Relaxed structures from a DFT study of the reaction Si (adatom) + Ge (top layer) → Si (top layer) + Ge (adatom) (incorporation of an adatom) on clean Ge(001)-2×1

They can include metastable forms and reference structures, such as a clean host or a free molecule. Learned potentials proposed many of the starting structures, and made any amorphous part.

A slab (Ge112H32Si), relaxed in r2SCAN+rVV10 with the first 64 atoms held:
145
Lattice="16.001 0 0 0 16.001 0 0 0 25" pbc="T T F"
H 2 0.829 6
H 6 0.829 6
H 10.001 0.829 6
H 14.001 0.829 6
H 2 3.171 6
H 6 3.171 6
H 10.001 3.171 6
H 14.001 3.171 6
H 2 4.829 6
H 6 4.829 6
H 10.001 4.829 6
H 14.001 4.829 6
H 2 7.171 6
H 6 7.171 6
H 10.001 7.171 6
H 14.001 7.171 6
H 2 8.83 6
H 6 8.83 6
H 10.001 8.83 6
H 14.001 8.83 6
H 2 11.172 6
H 6 11.172 6
H 10.001 11.172 6
H 14.001 11.172 6
H 2 12.83 6
H 6 12.83 6
H 10.001 12.83 6
H 14.001 12.83 6
H 2 15.172 6
H 6 15.172 6
H 10.001 15.172 6
H 14.001 15.172 6
Ge 2 2 7
Ge 6 2 7
Ge 10.001 2 7
Ge 14.001 2 7
Ge 2 6 7
Ge 6 6 7
Ge 10.001 6 7
Ge 14.001 6 7
Ge 2 10.001 7
Ge 6 10.001 7
Ge 10.001 10.001 7
Ge 14.001 10.001 7
Ge 2 14.001 7
Ge 6 14.001 7
Ge 10.001 14.001 7
Ge 14.001 14.001 7
Ge 0 2 8.414
Ge 4 2 8.414
Ge 8.001 2 8.414
Ge 12.001 2 8.414
Ge 0 6 8.414
Ge 4 6 8.414
Ge 8.001 6 8.414
Ge 12.001 6 8.414
Ge 0 10.001 8.414
Ge 4 10.001 8.414
Ge 8.001 10.001 8.414
Ge 12.001 10.001 8.414
Ge 0 14.001 8.414
Ge 4 14.001 8.414
Ge 8.001 14.001 8.414
Ge 12.001 14.001 8.414
Ge 4.022 0 9.831
Ge 12.006 0 9.835
Ge 4.054 3.999 9.818
Ge 7.986 4.005 9.827
Ge 12.053 4.006 9.833
Ge 15.973 4.002 9.833
Ge 4.018 8 9.819
Ge 7.952 7.998 9.819
Ge 12.031 8 9.811
Ge 15.966 7.989 9.803
Ge 4.058 12.004 9.819
Ge 7.971 12.007 9.823
Ge 12.042 11.996 9.825
Ge 15.998 12.009 9.814
Ge 7.956 15.996 9.843
Ge 15.93 15.996 9.831
Ge 2.025 3.998 11.143
Ge 1.979 8 11.144
Ge 9.993 8.013 11.134
Ge 2.032 12.004 11.146
Ge 1.967 15.998 11.142
Ge 10.02 4.021 11.168
Ge 10.006 12.053 11.152
Ge 9.983 15.984 11.196
Ge 6.021 3.988 11.319
Ge 5.98 8.01 11.312
Ge 14.007 7.959 11.282
Ge 6.012 12.024 11.328
Ge 14.033 12.02 11.291
Ge 5.981 15.988 11.343
Ge 13.957 15.985 11.346
Ge 14.013 4 11.352
Ge 1.998 1.998 12.531
Ge 10.009 2.016 12.549
Ge 2.008 5.999 12.53
Ge 1.982 9.999 12.532
Ge 9.909 10.024 12.495
Ge 1.996 14.003 12.54
Ge 10.094 6.045 12.554
Ge 9.971 13.994 12.62
Ge 14.071 9.985 12.657
Ge 5.997 2 12.793
Ge 13.994 1.987 12.804
Ge 5.97 6.003 12.753
Ge 14 6.006 12.819
Ge 5.967 10.006 12.762
Ge 6.035 14.005 12.827
Ge 13.977 13.973 12.818
Ge 11.941 9.966 13.845
Ge 0.087 1.863 14.131
Ge 8.083 1.86 14.139
Ge 3.908 2.119 14.127
Ge 11.907 2.096 14.146
Ge 3.912 5.868 14.135
Ge 8.066 6.036 14.087
Ge 0.099 6.128 14.125
Ge 0.063 9.867 14.125
Ge 3.897 10.132 14.118
Ge 8.02 10.189 14.133
Ge 3.92 13.861 14.125
Ge 0.077 14.124 14.129
Ge 11.925 5.951 14.21
Ge 11.913 13.822 14.237
Ge 8.109 13.966 14.198
Si 8.962 8.118 14.791
Ge 0.99 3.994 14.914
Ge 9.086 3.96 14.924
Ge 3.008 8.002 14.911
Ge 0.969 11.994 14.914
Ge 3.012 15.985 14.915
Ge 10.955 15.967 14.952
Ge 11.302 8.077 15.428
Ge 11.001 11.808 15.453
Ge 3.381 3.99 15.743
Ge 0.611 8 15.741
Ge 3.365 11.995 15.741
Ge 0.621 15.993 15.744
Ge 8.58 15.956 15.701
Ge 11.447 4.005 15.756
Ge 8.469 12.027 15.772
Ge 12.599 10.11 16.318

A slab (Ge112H32Si), relaxed in r2SCAN+rVV10 with the first 64 atoms held:
145
Lattice="16.001 0 0 0 16.001 0 0 0 25" pbc="T T F"
H 2 0.829 6
H 6 0.829 6
H 10.001 0.829 6
H 14.001 0.829 6
H 2 3.171 6
H 6 3.171 6
H 10.001 3.171 6
H 14.001 3.171 6
H 2 4.829 6
H 6 4.829 6
H 10.001 4.829 6
H 14.001 4.829 6
H 2 7.171 6
H 6 7.171 6
H 10.001 7.171 6
H 14.001 7.171 6
H 2 8.83 6
H 6 8.83 6
H 10.001 8.83 6
H 14.001 8.83 6
H 2 11.172 6
H 6 11.172 6
H 10.001 11.172 6
H 14.001 11.172 6
H 2 12.83 6
H 6 12.83 6
H 10.001 12.83 6
H 14.001 12.83 6
H 2 15.172 6
H 6 15.172 6
H 10.001 15.172 6
H 14.001 15.172 6
Ge 2 2 7
Ge 6 2 7
Ge 10.001 2 7
Ge 14.001 2 7
Ge 2 6 7
Ge 6 6 7
Ge 10.001 6 7
Ge 14.001 6 7
Ge 2 10.001 7
Ge 6 10.001 7
Ge 10.001 10.001 7
Ge 14.001 10.001 7
Ge 2 14.001 7
Ge 6 14.001 7
Ge 10.001 14.001 7
Ge 14.001 14.001 7
Ge 0 2 8.414
Ge 4 2 8.414
Ge 8.001 2 8.414
Ge 12.001 2 8.414
Ge 0 6 8.414
Ge 4 6 8.414
Ge 8.001 6 8.414
Ge 12.001 6 8.414
Ge 0 10.001 8.414
Ge 4 10.001 8.414
Ge 8.001 10.001 8.414
Ge 12.001 10.001 8.414
Ge 0 14.001 8.414
Ge 4 14.001 8.414
Ge 8.001 14.001 8.414
Ge 12.001 14.001 8.414
Ge 4.063 0 9.825
Ge 7.986 0.002 9.818
Ge 12.065 0 9.822
Ge 15.987 -0.002 9.827
Ge 4.02 4.001 9.83
Ge 7.942 4.001 9.828
Ge 12.011 4.001 9.831
Ge 15.941 3.999 9.82
Ge 4.051 7.996 9.812
Ge 7.988 7.998 9.823
Ge 12.061 8.002 9.825
Ge 15.988 8 9.82
Ge 4.008 12.003 9.823
Ge 7.944 12.004 9.823
Ge 12.018 11.999 9.826
Ge 15.933 12.001 9.827
Ge 1.97 3.997 11.144
Ge 2.029 8.001 11.143
Ge 1.965 12.001 11.147
Ge 9.973 12.002 11.146
Ge 2.033 15.999 11.146
Ge 10.027 15.993 11.132
Ge 9.966 4.006 11.164
Ge 10.028 8.01 11.152
Ge 6.035 0.003 11.327
Ge 5.981 4.001 11.341
Ge 13.977 3.995 11.323
Ge 6.017 7.977 11.3
Ge 14.034 7.992 11.321
Ge 5.972 12.005 11.319
Ge 13.968 11.993 11.343
Ge 14.029 15.991 11.335
Ge 2.004 1.998 12.537
Ge 10.016 1.987 12.534
Ge 2.009 5.999 12.53
Ge 1.994 9.999 12.535
Ge 10.02 10.013 12.534
Ge 2.002 14 12.539
Ge 10.039 13.998 12.524
Ge 10.022 6.016 12.557
Ge 5.957 9.978 12.732
Ge 6.01 1.997 12.798
Ge 14.009 1.997 12.784
Ge 6.017 6.006 12.801
Ge 14.014 5.992 12.78
Ge 13.999 9.978 12.79
Ge 5.998 14.002 12.789
Ge 13.988 13.997 12.81
Ge 3.919 1.869 14.131
Ge 11.929 1.878 14.129
Ge 0.089 2.124 14.129
Ge 8.104 2.145 14.133
Ge 0.095 5.866 14.121
Ge 3.921 6.132 14.125
Ge 11.948 6.141 14.142
Ge 3.909 9.867 14.123
Ge 11.894 9.93 14.109
Ge 8.031 10.025 14.058
Ge 0.082 10.123 14.129
Ge 0.086 13.866 14.132
Ge 8.121 13.969 14.095
Ge 3.916 14.133 14.137
Ge 11.877 14.138 14.14
Ge 8.103 5.939 14.162
Ge 3.02 4.001 14.911
Ge 11.04 4.017 14.894
Ge 0.99 7.995 14.913
Si 9.028 8.02 14.863
Ge 3.021 11.999 14.916
Ge 0.982 15.996 14.921
Ge 9.057 0.052 14.962
Ge 11.476 12.026 15.352
Ge 8.489 11.958 15.511
Ge 3.377 0.004 15.748
Ge 0.629 3.998 15.738
Ge 8.656 4.027 15.731
Ge 3.383 7.998 15.742
Ge 11.333 8.049 15.732
Ge 0.628 11.993 15.743
Ge 11.445 0.015 15.769
Ge 10.137 10.776 16.878
